Relaxed structures: In0.25Ga0.75Sb/AlAs0.25Sb0.75 on In0.125Al0.875Sb(001)

Each layer is strained to the substrate's lattice, and an alloy is one quasirandom cell.

A superlattice of the two layers (Al24As6Ga17In7Sb42), relaxed in r2SCAN:
96
Lattice="8.7823 0 0 0 8.7823 0 0 0 36.2566" pbc="T T T"
In 8.742 0.088 0.72
Ga 8.773 4.303 0.667
Ga 4.441 0.001 0.811
Ga 4.397 4.391 0.759
Sb 2.17 4.372 2.177
Sb 2.268 0.007 2.265
Sb 6.604 4.365 2.286
Sb 6.526 0.017 2.428
Ga 6.597 6.551 3.846
In 2.205 2.215 3.928
Ga 6.569 2.224 3.916
In 2.176 6.558 3.898
Sb 4.479 2.209 5.537
Sb 8.688 2.197 5.519
Sb 4.499 6.566 5.457
Sb 8.665 6.578 5.489
Ga 4.439 4.416 6.995
Ga 8.728 4.403 7.011
Ga 4.443 8.752 6.993
Ga 8.726 8.763 7.008
Sb 2.208 4.473 8.427
Sb 2.197 8.691 8.45
Sb 6.567 4.393 8.555
Sb 6.582 8.779 8.578
Ga 2.216 6.564 10.049
In 2.214 2.207 10.064
Ga 6.565 2.212 10.06
Ga 6.573 6.57 10.056
Sb 8.768 6.501 11.524
Sb 8.673 2.287 11.62
Sb 4.415 6.58 11.597
Sb 4.499 2.197 11.69
Ga 4.46 8.757 13.143
Ga 4.455 4.414 13.162
Ga 8.705 4.424 13.167
In 8.729 8.756 13.165
Sb 2.193 4.402 14.538
Sb 2.304 8.775 14.627
Sb 6.571 4.422 14.808
Sb 6.493 8.755 14.839
In 2.213 2.226 16.259
Ga 6.557 2.187 16.316
In 2.23 6.56 16.288
Ga 6.544 6.599 16.383
Sb 4.449 2.195 17.927
Sb 8.713 2.173 17.869
Sb 8.724 6.613 17.887
Sb 4.441 6.59 17.998
Al 8.755 4.392 19.342
Al 0.08 0.002 19.437
Al 4.415 4.363 19.45
Al 4.3 0.03 19.496
As 2.163 0.023 20.867
Sb 6.608 0.016 20.904
Sb 2.157 4.378 20.873
Sb 6.625 4.373 20.935
Al 2.086 2.097 22.324
Al 2.176 6.698 22.265
Al 6.71 2.181 22.445
Al 6.599 6.598 22.392
As 0.033 2.173 23.798
Sb 4.37 2.179 23.77
Sb 4.358 6.604 23.834
Sb 0.03 6.603 23.86
Al 0.009 0.133 25.25
Al 0.024 4.253 25.229
Al 4.387 0.036 25.329
Al 4.373 4.356 25.304
Sb 2.176 0.062 26.801
Sb 6.61 0.06 26.794
Sb 2.178 4.327 26.803
Sb 6.607 4.332 26.797
Al 2.178 6.589 28.205
Al 6.609 6.604 28.235
Al 2.194 2.19 28.402
Al 6.591 2.176 28.42
As 0.023 2.175 29.722
As 4.37 2.166 29.706
Sb 0.023 6.606 29.742
Sb 4.373 6.612 29.722
Al 0.02 4.272 31.08
Al 4.376 4.256 31.059
Al 0.107 0.12 31.165
Al 4.283 0.135 31.18
Sb 6.58 4.33 32.544
As 2.181 0.078 32.602
Sb 6.599 0.067 32.575
Sb 2.208 4.353 32.593
Al 2.211 6.704 33.939
Al 6.57 6.58 33.972
Al 2.114 2.121 34.091
Al 6.689 2.211 34.146
Sb 8.78 6.521 35.426
As 0.011 2.27 35.463
Sb 4.396 6.613 35.516
Sb 4.402 2.174 35.553
